Relaxed structures from a DFT study of these cases:
- tetrakis(dimethylamido)hafnium adsorbed on a full inhibitor layer of 2,2,6,6-tetramethyl-3,5-heptanedione (enol) (bound by Hthd → C11H19O2* + ½ H2; 1.3 per nm²) on bare W(110)
- the reaction Hf(NMe2)4 → C8H23HfN4* + H* (by C-H scission; Hf(NMe2)4 = tetrakis(dimethylamido)hafnium) at a full inhibitor layer of 2,2,6,6-tetramethyl-3,5-heptanedione (enol) (bound by Hthd → C11H19O2* + ½ H2; 1.3 per nm²) on bare W(110)
- the reaction Hf(NMe2)4 → Hf(NMe2)3* + NMe2* (Hf(NMe2)4 = tetrakis(dimethylamido)hafnium) at a full inhibitor layer of 2,2,6,6-tetramethyl-3,5-heptanedione (enol) (bound by Hthd → C11H19O2* + ½ H2; 1.3 per nm²) on bare W(110)
- the reaction [C11H19O2]* + Hf(NMe2)4 → NMe2* + [C11H19O2]Hf(NMe2)3* (Hf(NMe2)4 = tetrakis(dimethylamido)hafnium) at a full inhibitor layer of 2,2,6,6-tetramethyl-3,5-heptanedione (enol) (bound by Hthd → C11H19O2* + ½ H2; 1.3 per nm²) on bare W(110)
- tetrakis(dimethylamido)hafnium adsorbed on a full inhibitor layer of 2,2,6,6-tetramethyl-3,5-heptanedione (enol) (bound by Hthd → C11H19O2* + ½ H2; 1.3 per nm²), less one molecule per cell, on bare W(110)
- the reaction Hf(NMe2)4 → C8H23HfN4* + H* (by C-H scission; Hf(NMe2)4 = tetrakis(dimethylamido)hafnium) at a full inhibitor layer of 2,2,6,6-tetramethyl-3,5-heptanedione (enol) (bound by Hthd → C11H19O2* + ½ H2; 1.3 per nm²), less one molecule per cell, on bare W(110)

They can include metastable forms and reference structures, such as a clean host or a free molecule. Learned potentials proposed many of the starting structures, and made any amorphous part.

A slab (C19H43HfN4O2W84), relaxed in r2SCAN+rVV10 with the first 42 atoms held:
153
Lattice="12.9382 0 0 -5.9863 11.47 0 0 0 25" pbc="T T F"
W 3.862 0.273 6
W 11.586 0.819 6
W 6.373 1.365 6
W 1.159 1.912 6
W 8.883 2.458 6
W 3.669 3.004 6
W -1.545 3.55 6
W 6.179 4.096 6
W 0.965 4.643 6
W 8.69 5.189 6
W 3.476 5.735 6
W -1.738 6.281 6
W 5.986 6.827 6
W 0.772 7.374 6
W 8.497 7.92 6
W 3.283 8.466 6
W -1.931 9.012 6
W 5.793 9.558 6
W 0.579 10.104 6
W -4.635 10.651 6
W 3.09 11.197 6
W 0 0 8.235
W 7.724 0.546 8.235
W 2.51 1.092 8.235
W 10.235 1.639 8.235
W 5.021 2.185 8.235
W -0.193 2.731 8.235
W 7.531 3.277 8.235
W 2.317 3.823 8.235
W 10.042 4.37 8.235
W 4.828 4.916 8.235
W -0.386 5.462 8.235
W 7.338 6.008 8.235
W 2.124 6.554 8.235
W -3.09 7.101 8.235
W 4.635 7.647 8.235
W -0.579 8.193 8.235
W 7.145 8.739 8.235
W 1.931 9.285 8.235
W -3.283 9.832 8.235
W 4.441 10.378 8.235
W -0.772 10.924 8.235
W -1.923 9.011 10.448
W 3.868 0.258 10.452
W 11.58 0.834 10.474
W 6.384 1.388 10.471
W 1.15 1.905 10.512
W 8.873 2.444 10.485
W 3.662 2.998 10.475
W -1.558 3.54 10.483
W 6.187 4.102 10.461
W 0.961 4.636 10.48
W 8.688 5.178 10.482
W 3.473 5.731 10.468
W -1.735 6.275 10.463
W 5.99 6.832 10.455
W 0.772 7.372 10.466
W 8.512 7.937 10.488
W 3.279 8.461 10.458
W 5.801 9.568 10.471
W 0.587 10.114 10.47
W -4.632 10.671 10.528
W 3.099 11.213 10.478
W 5.011 2.204 12.582
W 10.05 4.355 12.6
W 4.827 4.947 12.597
W -0.373 5.453 12.624
W 7.337 6.045 12.609
W 2.118 6.554 12.638
W -3.087 7.095 12.642
W 4.635 7.667 12.61
W -0.59 8.185 12.591
W 1.917 9.234 12.625
W 4.417 10.378 12.573
W -0.784 10.909 12.575
W 7.72 0.55 12.744
W -0.143 2.747 12.665
W 2.359 3.889 12.669
W 7.077 8.73 12.66
W 6.883 11.453 12.717
W 2.616 1.118 12.764
W 10.238 1.621 12.793
W 7.503 3.313 12.771
W -3.25 9.841 12.753
O 0.582 1.336 14.2
O 7.387 10.034 14.26
C -3.563 11.284 14.748
C 1.884 1.195 14.807
H -3.693 7.22 14.841
H 1.483 9.298 14.761
C -4.203 9.954 14.751
H -0.495 10.507 14.867
N 7.355 3.721 15.041
H 2.865 3.795 15.029
H 7.322 5.842 14.978
N 1.416 11.421 14.972
H 5.489 0.805 15.15
N 10.499 1.725 15.071
H 3.069 10.083 15.126
H 5.487 2.76 15.161
H 1.085 3.828 15.218
Hf 8.4 1.852 15.281
H 5.402 4.508 15.304
H 8.92 5.131 15.289
C 2.002 10.133 15.319
H -2.616 11.266 15.273
H -0.958 3.245 15.357
H 10.342 3.805 15.409
H -2.203 8.049 15.404
H 4.587 11.111 15.398
C 0.023 11.355 15.39
C 7.861 5.011 15.493
H 12.107 0.439 15.628
C 5.999 3.623 15.584
C 10.98 2.96 15.7
C 2.02 3.542 15.701
C -3.224 7.779 15.676
H 6.942 8.025 15.684
C 11.036 0.55 15.782
H 4.209 1.83 16.012
C -4.067 9.015 15.996
C 2.066 2.061 16.065
H 1.818 9.854 16.365
H -3.189 7.09 16.527
C 7.478 8.573 16.462
H -0.081 11.146 16.465
H 2.139 4.178 16.584
H 7.664 5.167 16.563
C 3.406 1.777 16.735
H 6.015 3.538 16.68
H 6.863 9.433 16.738
H 0.01 2.136 16.797
H 10.984 2.872 16.793
H 10.828 0.628 16.859
H -2.346 9.988 16.935
C 0.977 1.765 17.108
H 3.432 0.801 17.217
C -3.372 9.701 17.178
H 0.884 0.694 17.294
H 7.58 7.924 17.336
N 8.236 1.715 17.364
H 3.592 2.535 17.5
H 8.896 3.723 17.509
H -3.913 10.586 17.509
H 1.662 11.203 17.746
H -3.322 9.005 18.02
H 1.238 2.252 18.051
C 8.556 2.899 18.141
C 7.869 0.657 18.276
H 7.688 3.263 18.714
H 6.98 0.921 18.873
H 9.359 2.701 18.87
H 8.677 0.441 18.993

A slab (C19H43HfN4O2W84), relaxed in r2SCAN+rVV10 with the first 42 atoms held:
153
Lattice="12.9382 0 0 -5.9863 11.47 0 0 0 25" pbc="T T F"
W 3.862 0.273 6
W 11.586 0.819 6
W 6.373 1.365 6
W 1.159 1.912 6
W 8.883 2.458 6
W 3.669 3.004 6
W -1.545 3.55 6
W 6.179 4.096 6
W 0.965 4.643 6
W 8.69 5.189 6
W 3.476 5.735 6
W -1.738 6.281 6
W 5.986 6.827 6
W 0.772 7.374 6
W 8.497 7.92 6
W 3.283 8.466 6
W -1.931 9.012 6
W 5.793 9.558 6
W 0.579 10.104 6
W -4.635 10.651 6
W 3.09 11.197 6
W 0 0 8.235
W 7.724 0.546 8.235
W 2.51 1.092 8.235
W 10.235 1.639 8.235
W 5.021 2.185 8.235
W -0.193 2.731 8.235
W 7.531 3.277 8.235
W 2.317 3.823 8.235
W 10.042 4.37 8.235
W 4.828 4.916 8.235
W -0.386 5.462 8.235
W 7.338 6.008 8.235
W 2.124 6.554 8.235
W -3.09 7.101 8.235
W 4.635 7.647 8.235
W -0.579 8.193 8.235
W 7.145 8.739 8.235
W 1.931 9.285 8.235
W -3.283 9.832 8.235
W 4.441 10.378 8.235
W -0.772 10.924 8.235
W -1.923 9.012 10.449
W 3.868 0.254 10.453
W 11.582 0.835 10.476
W 6.383 1.385 10.467
W 1.15 1.909 10.512
W 8.874 2.442 10.484
W 3.661 3 10.469
W -1.561 3.542 10.482
W 6.188 4.104 10.458
W 0.96 4.635 10.48
W 8.686 5.176 10.478
W 3.474 5.731 10.466
W -1.738 6.277 10.463
W 5.993 6.837 10.456
W 0.773 7.372 10.467
W 8.51 7.941 10.49
W 3.281 8.461 10.458
W 5.805 9.571 10.477
W 0.587 10.111 10.47
W -4.63 10.671 10.534
W 3.101 11.211 10.478
W 5.016 2.199 12.574
W 10.049 4.36 12.602
W 4.832 4.949 12.58
W -0.378 5.455 12.629
W 7.351 6.044 12.611
W 2.115 6.556 12.633
W -3.078 7.09 12.623
W 4.64 7.669 12.61
W -0.599 8.182 12.606
W 1.913 9.23 12.626
W 4.42 10.379 12.572
W -0.785 10.902 12.573
W 7.716 0.541 12.738
W 2.621 1.121 12.736
W -0.155 2.753 12.665
W 2.361 3.89 12.681
W 7.088 8.741 12.676
W 6.882 11.464 12.729
W 10.233 1.622 12.795
W 7.501 3.302 12.757
W -3.248 9.826 12.793
O 0.54 1.382 14.214
O 7.389 10.061 14.289
H 1.537 9.268 14.731
C -3.576 11.38 14.741
C 1.858 1.275 14.78
C -4.194 10.038 14.779
H 3.206 3.707 14.86
H 1.416 3.989 14.929
H 7.113 5.768 14.903
H -0.488 10.464 14.869
N 7.287 3.667 15.015
N 1.42 11.393 14.967
N 10.476 1.714 15.068
H 5.434 2.646 15.102
H 3.102 10.096 15.126
H 5.488 0.755 15.18
H 8.762 5.175 15.249
Hf 8.382 1.833 15.273
H -1.327 3.523 15.29
H 5.314 4.396 15.257
H 8.968 7.305 15.262
C 2.03 10.115 15.299
H -2.628 11.371 15.264
C 7.71 4.99 15.442
H 4.726 11.111 15.372
C 0.032 11.305 15.398
C 5.926 3.521 15.534
C 2.3 3.644 15.49
H 9.924 3.692 15.591
H 7.317 7.831 15.621
H 12.145 0.57 15.728
C 10.764 2.987 15.736
C 11.061 0.581 15.805
H -1.99 8.779 15.791
C 2.096 2.214 15.983
C 8.35 7.858 15.977
C -4.079 9.277 16.114
H 4.195 1.662 16.202
H 2.438 4.363 16.302
H 1.833 9.811 16.336
H 0.029 2.658 16.451
H 7.485 5.164 16.503
H -0.053 11.077 16.47
H 5.927 3.426 16.63
C -2.623 9.203 16.577
C 3.306 1.786 16.81
H 10.911 2.855 16.812
H 10.769 0.62 16.863
C 0.897 2.237 16.939
H 8.401 7.352 16.946
H 6.98 10.084 16.859
H -2.227 10.178 16.864
C -4.921 9.981 17.186
H 3.122 0.85 17.341
H 0.639 1.246 17.309
N 8.201 1.712 17.362
H -4.523 10.97 17.406
H -2.556 8.555 17.455
H 3.519 2.556 17.555
H 8.652 3.772 17.564
H 1.841 11.14 17.702
H 1.141 2.867 17.798
H 8.028 9.402 18.113
C 7.936 0.603 18.25
C 8.39 2.903 18.17
H 7.483 3.161 18.74
H 7.016 0.758 18.838
H 9.198 2.768 18.908
H 8.753 0.462 18.977

A slab (C19H43HfN4O2W84), relaxed in r2SCAN+rVV10 with the first 42 atoms held:
153
Lattice="12.9382 0 0 -5.9863 11.47 0 0 0 25" pbc="T T F"
W 3.862 0.273 6
W 11.586 0.819 6
W 6.373 1.365 6
W 1.159 1.912 6
W 8.883 2.458 6
W 3.669 3.004 6
W -1.545 3.55 6
W 6.179 4.096 6
W 0.965 4.643 6
W 8.69 5.189 6
W 3.476 5.735 6
W -1.738 6.281 6
W 5.986 6.827 6
W 0.772 7.374 6
W 8.497 7.92 6
W 3.283 8.466 6
W -1.931 9.012 6
W 5.793 9.558 6
W 0.579 10.104 6
W -4.635 10.651 6
W 3.09 11.197 6
W 0 0 8.235
W 7.724 0.546 8.235
W 2.51 1.092 8.235
W 10.235 1.639 8.235
W 5.021 2.185 8.235
W -0.193 2.731 8.235
W 7.531 3.277 8.235
W 2.317 3.823 8.235
W 10.042 4.37 8.235
W 4.828 4.916 8.235
W -0.386 5.462 8.235
W 7.338 6.008 8.235
W 2.124 6.554 8.235
W -3.09 7.101 8.235
W 4.635 7.647 8.235
W -0.579 8.193 8.235
W 7.145 8.739 8.235
W 1.931 9.285 8.235
W -3.283 9.832 8.235
W 4.441 10.378 8.235
W -0.772 10.924 8.235
W -1.928 9.007 10.442
W 3.873 0.255 10.451
W 11.579 0.829 10.487
W 6.392 1.393 10.478
W 1.153 1.903 10.511
W 8.878 2.446 10.49
W 3.666 2.994 10.477
W -1.554 3.544 10.472
W 6.187 4.106 10.463
W 0.965 4.633 10.479
W 8.685 5.183 10.478
W 3.472 5.728 10.464
W -1.738 6.276 10.458
W 5.988 6.838 10.458
W 0.768 7.365 10.457
W 8.507 7.935 10.486
W 3.286 8.469 10.462
W 5.801 9.576 10.478
W 0.588 10.12 10.467
W -4.634 10.666 10.529
W 3.1 11.216 10.495
W 5.025 2.188 12.6
W 10.049 4.374 12.593
W 4.813 4.94 12.58
W -0.382 5.431 12.616
W 7.335 6.063 12.618
W 2.12 6.55 12.648
W -3.091 7.086 12.642
W 4.632 7.675 12.602
W -0.604 8.186 12.598
W 1.901 9.225 12.605
W -0.764 10.926 12.572
W -0.129 2.745 12.666
W 7.509 3.325 12.749
W 2.362 3.879 12.678
W 7.071 8.745 12.67
W -3.25 9.823 12.736
W 4.384 10.417 12.658
W 6.863 11.449 12.728
W 7.726 0.562 12.794
W 2.625 1.092 12.754
W 10.278 1.685 12.771
H 1.071 7.893 13.709
O 0.633 1.33 14.186
O 7.339 10.039 14.287
C 2.609 10.425 14.426
C -4.244 9.927 14.739
C -3.557 11.23 14.726
C 1.933 1.156 14.79
H 2.183 9.476 14.812
H 3.666 10.42 14.789
N 7.808 0.073 14.931
H 3.09 3.68 14.898
H 7.104 5.86 14.851
H -3.647 7.209 14.857
N 7.319 3.747 15.024
N 10.67 2.025 15.081
H 1.308 3.828 15.109
H -0.016 10.481 15.08
Hf 8.582 2.036 15.249
H 5.615 2.532 15.172
H 10.512 4.13 15.211
H -2.603 11.173 15.236
H -0.789 3.569 15.338
H 5.275 4.263 15.261
H 8.744 5.28 15.299
C 7.685 5.09 15.43
H -2.201 8.1 15.429
H 12.088 0.496 15.579
C 11.122 3.31 15.622
C 2.24 3.511 15.589
C 5.99 3.481 15.564
H 6.931 7.961 15.623
C -3.213 7.791 15.694
C 0.649 11.115 15.696
H 10.415 0.083 15.891
C 11.136 0.903 15.916
H 4.277 1.498 15.884
H 6.079 0.518 16.032
C 2.192 2.045 16.011
C -4.109 8.995 15.99
H 2.403 4.182 16.438
C 7.44 8.506 16.42
H 7.397 5.29 16.472
H -3.161 7.113 16.553
H 0.948 10.537 16.577
C 3.525 1.662 16.651
H 11.038 3.321 16.718
H 6.011 3.432 16.663
H 6.799 9.345 16.701
H 0.174 2.352 16.77
H 11.218 1.218 16.96
H -2.443 10.001 16.99
C 1.102 1.887 17.08
H 3.44 0.756 17.249
C -3.476 9.708 17.191
H 0.901 0.837 17.3
N 8.493 1.881 17.337
H 3.862 2.468 17.305
H 7.544 7.845 17.285
H -4.042 10.595 17.475
H 2.783 11.269 17.505
H 8.408 3.964 17.655
H 1.43 2.372 18.004
H -3.461 9.03 18.048
C 8.613 0.678 18.132
C 8.417 3.028 18.217
H 7.715 0.496 18.745
H 9.464 0.737 18.83
H 7.513 3.012 18.849
H 9.279 3.071 18.904
